Relaxed crystal structures

Rb2AgTmCl6 (Fm-3m), relaxed in r2SCAN+rVV10:
{"group": "Fm-3m", "cell": {"a": 10.478}, "sites": [["Rb", "8c", 0.25, 0.25, 0.25], ["Ag", "4a", 0, 0, 0], ["Tm", "4b", 0.5, 0.5, 0.5], ["Cl", "24e", 0.255, 0, 0]]}
